Relaxed point defects in ZnS (P63mc)

Each is one defect in a periodic cell, named by the atoms that it adds and removes. Nearby atoms may have rearranged, and its site needn't be the most stable one. Unless it was free, the lattice is the bulk crystal's, which may come from another functional.

One interstitial C atom (CS28Zn28, charge +2), loosely relaxed in r2SCAN:
57
Lattice="-7.6173 -6.5968 0 -9.5216 3.2984 0 0 0 -12.4649" pbc="T T T"
S -16.646 -3.092 -10.357
S -13.506 -3.088 -10.404
S -9.603 -3.328 -10.162
S -5.712 -3.226 -10.179
S -3.815 0.046 -10.17
S -7.644 -0.169 -10.114
S -11.392 0.022 -10.149
C -15.073 -3.543 -9.88
Zn -11.478 -4.403 -9.327
Zn -7.62 -4.154 -9.312
Zn -9.562 -1.175 -9.282
Zn -5.677 -1.086 -9.319
Zn -13.352 -0.874 -9.315
Zn -2.148 -1.21 -9.24
Zn -7.597 1.557 -8.693
S -11.48 -4.402 -7.038
S -7.639 -4.405 -7.038
S -13.351 -1.115 -7.039
S -9.549 -1.121 -6.978
S -5.732 -1.097 -7.012
S -1.938 -1.102 -7
S -7.65 2.087 -6.58
Zn -5.727 -3.3 -6.253
Zn -13.316 -3.29 -6.175
Zn -9.557 -3.326 -6.222
Zn -11.451 -0.018 -6.203
Zn -3.855 0.009 -6.201
Zn -0.068 0.018 -6.199
Zn -7.646 -0.183 -6.03
S -7.653 -6.559 -3.892
S -13.3 -3.276 -3.872
S -9.515 -3.286 -3.912
S -5.72 -3.247 -3.948
S -3.812 0.047 -3.892
S -11.424 0.055 -3.898
S -7.633 -0.028 -3.754
Zn -15.238 -2.146 -3.272
Zn -3.821 -2.162 -3.155
Zn -11.393 -2.147 -3.168
Zn -9.541 -5.458 -3.106
Zn -7.623 -2.236 -3.071
Zn -9.525 1.138 -3.095
Zn -5.722 1.111 -3.104
S -15.189 -2.025 -0.954
S -9.52 -5.431 -0.763
S -11.36 -2.091 -0.831
S -3.788 -2.129 -0.814
S -5.704 1.18 -0.751
S -7.617 -2.126 -0.745
S -9.508 1.196 -0.743
Zn -7.523 -6.444 -0.276
Zn -13.312 -3.153 -0.349
Zn -5.692 -3.185 -0.057
Zn -3.798 0.05 -0.056
Zn -9.506 -3.234 -0.041
Zn -11.42 0.095 -0.043
Zn -7.617 0.091 -0.011

One interstitial C atom (CS28Zn28, charge +4), loosely relaxed in r2SCAN:
57
Lattice="-7.6173 -6.5968 0 -9.5216 3.2984 0 0 0 -12.4649" pbc="T T T"
Zn -5.7 -2.986 -12.355
C -15.238 -2.829 -11.133
S -13.752 -3.187 -10.348
S -16.724 -3.126 -10.339
S -9.504 -3.277 -10.163
S -11.42 -0.082 -10.172
S -7.657 -0.013 -10.152
S -3.798 0.018 -10.184
S -5.676 -3.129 -10.078
Zn -9.52 -1.108 -9.269
Zn -5.74 -0.952 -9.266
Zn -13.361 -0.939 -9.26
Zn -7.565 -4.083 -9.245
Zn -2.357 -1.412 -9.184
Zn -10.937 -4.65 -9.129
Zn -7.66 1.924 -9.034
S -11.403 -4.418 -6.97
S -7.611 -4.409 -7.003
S -13.34 -1.121 -7
S -9.523 -1.104 -6.992
S -5.722 -1.082 -6.988
S -1.93 -1.121 -7.006
S -7.617 2.178 -6.842
Zn -13.29 -3.305 -6.215
Zn -9.502 -3.283 -6.206
Zn -5.71 -3.277 -6.23
Zn -11.423 -0.035 -6.21
Zn -3.834 -0.022 -6.177
Zn -0.046 -0.008 -6.231
Zn -7.635 -0.07 -6.146
S -13.287 -3.338 -3.872
S -9.504 -3.307 -3.911
S -5.712 -3.306 -3.89
S -11.439 -0.004 -3.915
S -7.634 -0.04 -3.855
S -3.819 -0.03 -3.888
S -0.052 -0.031 -3.889
Zn -15.239 -2.242 -3.698
Zn -9.581 -5.48 -3.187
Zn -11.378 -2.181 -3.189
Zn -3.797 -2.221 -3.158
Zn -9.532 1.041 -3.164
Zn -5.731 1.031 -3.166
Zn -7.627 -2.235 -3.131
S -9.626 -5.425 -0.837
S -7.609 -2.194 -0.792
S -3.788 -2.222 -0.814
S -11.314 -2.146 -0.848
S -5.73 1.03 -0.814
S -9.536 1.052 -0.812
Zn -13.024 -3.422 -0.325
S -15.226 -2.281 -0.294
Zn -0.29 -0.104 -0.316
Zn -3.813 -0.036 -0.069
Zn -9.469 -3.276 -0.023
Zn -11.448 0.005 -0.033
Zn -7.641 0.004 -0.019

One interstitial C atom (CS28Zn28, atomic moments summing to 1.2 μB), loosely relaxed in r2SCAN:
57
Lattice="-7.6173 -6.5968 0 -9.5216 3.2984 0 0 0 -12.4649" pbc="T T T"
Zn -9.525 -3.27 -12.451
Zn -3.825 0.024 -12.452
Zn -11.41 0.065 -12.457
S -7.613 -0.107 -10.287
S -7.625 -6.554 -10.209
S -13.316 -3.267 -10.178
S -5.705 -3.295 -10.157
S -9.531 -3.304 -10.129
S -3.798 0.024 -10.123
S -11.418 0.055 -10.13
Zn -7.609 2.148 -9.752
Zn -7.606 -4.375 -9.36
Zn -13.322 -1.069 -9.363
Zn -9.533 -1.096 -9.388
Zn -5.695 -1.097 -9.391
Zn -11.446 -4.381 -9.329
Zn -1.87 -1.049 -9.324
S -7.782 1.621 -7.508
S -5.634 -1.13 -7.058
S -11.566 -4.353 -7.002
S -7.684 -4.227 -7.035
S -9.595 -1.135 -7.048
S -13.245 -0.955 -7.044
S -1.814 -0.947 -6.991
C -15.218 -3.632 -6.559
Zn -5.683 -3.308 -6.272
Zn -3.788 0.049 -6.252
Zn -11.368 0.153 -6.255
Zn -9.661 -3.291 -6.244
Zn -7.606 -0.309 -6.215
Zn -7.566 -6.337 -6.11
Zn -13.369 -3.078 -6.128
S -9.526 -3.254 -3.917
S -5.697 -3.278 -3.935
S -7.617 0.042 -3.94
S -3.805 0.043 -3.92
S -11.418 0.07 -3.922
S -7.644 -6.509 -3.813
S -13.286 -3.221 -3.815
Zn -7.604 -2.186 -3.167
Zn -5.701 1.146 -3.158
Zn -9.525 1.156 -3.154
Zn -9.564 -5.434 -3.092
Zn -15.223 -2.156 -3.091
Zn -3.814 -2.155 -3.139
Zn -11.382 -2.117 -3.104
S -9.561 -5.46 -0.773
S -15.22 -2.164 -0.764
S -7.62 -2.23 -0.841
S -3.796 -2.164 -0.799
S -11.395 -2.133 -0.781
S -9.509 1.129 -0.815
S -5.708 1.132 -0.813
Zn -7.635 -6.55 -0.066
Zn -7.608 -0.027 -0.129
Zn -13.294 -3.255 -0.046
Zn -5.694 -3.262 -0.017

One interstitial C atom (CS28Zn28, charge -2), loosely relaxed in r2SCAN:
57
Lattice="-7.6173 -6.5968 0 -9.5216 3.2984 0 0 0 -12.4649" pbc="T T T"
Zn -5.713 -3.334 -12.448
Zn -11.424 0.056 -12.439
Zn -7.737 -6.521 -12.136
C -8.145 -6.308 -10.251
S -13.192 -3.28 -10.195
S -9.602 -3.059 -10.166
S -7.574 -0.13 -10.176
S -4.06 0.057 -10.192
S -5.749 -3.422 -10.139
S -11.522 0.134 -10.126
Zn -7.862 -4.466 -9.604
Zn -2.014 -0.826 -9.605
Zn -11.323 -4.373 -9.394
Zn -5.754 -1.281 -9.341
Zn -13.342 -1.124 -9.343
Zn -9.605 -0.87 -9.332
Zn -7.031 1.866 -9.173
S -8.922 2.927 -9.042
S -7.648 -4.311 -7.1
S -2.008 -1.094 -7.104
S -11.328 -4.405 -7.041
S -5.689 -1.191 -7.006
S -13.306 -1.146 -7.001
S -9.534 -1.03 -6.999
S -7.275 2.01 -6.789
Zn -9.421 3.232 -6.759
Zn -5.731 -3.395 -6.263
Zn -9.469 -3.255 -6.255
Zn -3.813 -0.012 -6.258
Zn -11.456 0.08 -6.261
Zn -13.151 -3.304 -6.136
Zn -7.567 -0.137 -6.13
S -9.515 3.293 -4.089
S -9.522 -3.294 -3.913
S -5.715 -3.332 -3.907
S -11.425 0.038 -3.91
S -3.816 0.005 -3.917
S -13.304 -3.271 -3.824
S -7.641 -0.038 -3.814
Zn -9.471 -5.53 -3.167
Zn -15.311 -2.247 -3.112
Zn -11.399 -2.156 -3.113
Zn -7.613 -2.247 -3.091
Zn -3.827 -2.203 -3.127
Zn -5.722 1.098 -3.142
Zn -9.533 1.185 -3.104
S -9.583 -5.46 -0.834
S -15.31 -2.223 -0.778
S -7.633 -2.225 -0.773
S -3.837 -2.185 -0.794
S -11.461 -2.137 -0.805
S -5.768 1.126 -0.819
S -9.539 1.166 -0.763
Zn -13.369 -3.267 -0.046
Zn -9.583 -3.278 -0.005
Zn -7.659 0.002 -0.038
Zn -3.854 0.042 -0.04

One interstitial C atom (CS28Zn28, charge -1, atomic moments summing to 0.6 μB), loosely relaxed in r2SCAN:
57
Lattice="-7.6173 -6.5968 0 -9.5216 3.2984 0 0 0 -12.4649" pbc="T T T"
Zn -11.433 0.057 -12.453
Zn -7.732 -6.53 -12.218
C -8.105 -6.278 -10.301
S -13.23 -3.272 -10.183
S -9.609 -3.109 -10.193
S -7.563 -0.147 -10.172
S -3.977 0.038 -10.188
S -5.771 -3.435 -10.149
S -11.49 0.15 -10.127
Zn -7.873 -4.423 -9.471
Zn -1.993 -0.844 -9.462
Zn -11.359 -4.373 -9.393
Zn -5.717 -1.282 -9.354
Zn -13.333 -1.092 -9.35
Zn -9.594 -0.937 -9.34
Zn -7.06 1.856 -9.198
S -8.992 2.936 -9.109
S -7.631 -4.33 -7.07
S -1.98 -1.092 -7.055
S -11.344 -4.403 -7.048
S -5.683 -1.168 -7.021
S -13.307 -1.137 -7.014
S -9.524 -1.054 -7.007
S -7.324 2.042 -6.83
Zn -9.424 3.244 -6.611
Zn -5.705 -3.362 -6.25
Zn -11.444 0.046 -6.252
Zn -9.482 -3.27 -6.239
Zn -3.818 0.001 -6.237
Zn -13.17 -3.294 -6.144
Zn -7.572 -0.123 -6.145
S -9.511 3.295 -4.077
S -9.524 -3.294 -3.911
S -5.716 -3.329 -3.91
S -11.421 0.034 -3.913
S -3.817 0.001 -3.911
S -13.308 -3.273 -3.837
S -7.638 -0.028 -3.831
Zn -9.479 -5.529 -3.181
Zn -15.299 -2.24 -3.117
Zn -11.406 -2.159 -3.117
Zn -7.614 -2.237 -3.104
Zn -3.823 -2.209 -3.132
Zn -5.721 1.1 -3.14
Zn -9.531 1.174 -3.112
S -9.579 -5.47 -0.851
S -15.314 -2.218 -0.777
S -7.644 -2.21 -0.785
S -3.843 -2.188 -0.796
S -11.468 -2.138 -0.802
S -5.756 1.123 -0.813
S -9.54 1.166 -0.764
Zn -13.373 -3.27 -0.05
Zn -3.844 0.033 -0.052
Zn -9.582 -3.285 -0.049
Zn -5.731 -3.32 -0.005
Zn -7.652 0.009 -0.044

One interstitial C atom (CS28Zn28, charge +1, atomic moments summing to 0.6 μB), loosely relaxed in r2SCAN:
57
Lattice="-7.6173 -6.5968 0 -9.5216 3.2984 0 0 0 -12.4649" pbc="T T T"
Zn -9.529 -3.263 -12.461
S -7.606 -0.044 -10.257
S -7.64 -6.528 -10.2
S -5.7 -3.263 -10.156
S -13.289 -3.24 -10.176
S -9.524 -3.277 -10.133
S -3.785 0.038 -10.133
S -11.413 0.062 -10.131
Zn -7.6 2.227 -9.949
Zn -7.6 -4.335 -9.382
Zn -9.531 -1.075 -9.396
Zn -5.68 -1.067 -9.402
Zn -13.323 -1.035 -9.373
Zn -11.419 -4.378 -9.338
Zn -1.884 -1.053 -9.325
S -7.952 1.568 -7.527
S -5.637 -1.1 -7.056
S -11.558 -4.356 -7.01
S -7.666 -4.232 -7.044
S -9.568 -1.12 -7.038
S -13.283 -0.997 -7.04
S -1.833 -0.98 -6.99
C -15.239 -3.747 -6.632
Zn -9.653 -3.305 -6.227
Zn -5.683 -3.287 -6.246
Zn -11.398 0.118 -6.221
Zn -3.775 0.053 -6.223
Zn -7.607 -6.332 -6.141
Zn -13.38 -3.131 -6.135
Zn -7.583 -0.469 -6.091
S -7.613 -6.522 -3.858
S -9.516 -3.258 -3.913
S -5.7 -3.27 -3.922
S -7.605 0.034 -3.885
S -3.791 0.038 -3.905
S -11.427 0.058 -3.907
S -13.306 -3.238 -3.837
Zn -9.541 -5.441 -3.101
Zn -7.603 -2.202 -3.115
Zn -3.814 -2.157 -3.112
Zn -15.219 -2.145 -3.084
Zn -11.39 -2.135 -3.114
Zn -5.674 1.14 -3.127
Zn -9.536 1.15 -3.149
S -9.543 -5.449 -0.783
S -15.217 -2.159 -0.763
S -7.616 -2.212 -0.803
S -3.793 -2.157 -0.783
S -11.394 -2.128 -0.794
S -9.509 1.141 -0.815
S -5.701 1.139 -0.795
Zn -7.636 -6.541 -0.072
Zn -13.281 -3.243 -0.061
Zn -7.61 -0.005 -0.13
Zn -5.688 -3.257 -0.016
Zn -3.807 0.036 0
Zn -11.408 0.066 -0.004

One interstitial C atom (CS28Zn28, charge +3, atomic moments summing to 0.6 μB), relaxed in r2SCAN:
57
Lattice="-7.6173 -6.5968 0 -9.5216 3.2984 0 0 0 -12.4649" pbc="T T T"
Zn -7.632 0.028 -12.456
Zn -5.708 -3.126 -12.385
C -15.243 -2.831 -11.134
S -16.764 -3.092 -10.31
S -13.73 -3.145 -10.313
S -11.413 -0.053 -10.152
S -3.8 0.021 -10.174
S -9.504 -3.259 -10.145
S -5.681 -3.144 -10.078
S -7.647 -0.01 -10.131
Zn -7.559 -4.201 -9.292
Zn -9.517 -1.094 -9.267
Zn -13.361 -0.999 -9.293
Zn -5.739 -0.988 -9.27
Zn -2.315 -1.377 -9.189
Zn -10.967 -4.626 -9.142
Zn -7.656 1.974 -9.085
S -11.411 -4.388 -6.969
S -7.613 -4.373 -7.002
S -13.342 -1.077 -6.999
S -9.514 -1.074 -6.981
S -1.922 -1.09 -6.999
S -5.716 -1.049 -6.98
S -7.615 2.219 -6.872
Zn -7.654 -6.561 -6.235
Zn -13.299 -3.258 -6.219
Zn -9.499 -3.26 -6.208
Zn -5.716 -3.245 -6.228
Zn -11.425 -0.009 -6.216
Zn -7.626 -0.015 -6.161
Zn -3.825 0.008 -6.174
S -13.292 -3.313 -3.874
S -9.506 -3.279 -3.907
S -5.71 -3.266 -3.88
S -11.435 0.023 -3.915
S -7.63 -0.014 -3.866
S -3.807 -0.002 -3.88
S -0.04 -0.003 -3.891
Zn -15.236 -2.2 -3.652
Zn -9.561 -5.453 -3.161
Zn -11.386 -2.156 -3.175
Zn -9.526 1.072 -3.155
Zn -5.729 1.056 -3.155
Zn -7.633 -2.202 -3.1
Zn -3.789 -2.194 -3.12
S -9.607 -5.417 -0.818
S -7.601 -2.168 -0.772
S -3.8 -2.201 -0.785
S -11.335 -2.141 -0.835
S -9.534 1.062 -0.808
S -5.728 1.054 -0.811
Zn -13.074 -3.392 -0.258
S -15.236 -2.233 -0.313
Zn -0.26 -0.091 -0.229
Zn -3.817 -0.012 -0.061
Zn -9.47 -3.25 -0.009
Zn -11.449 0.022 -0.014
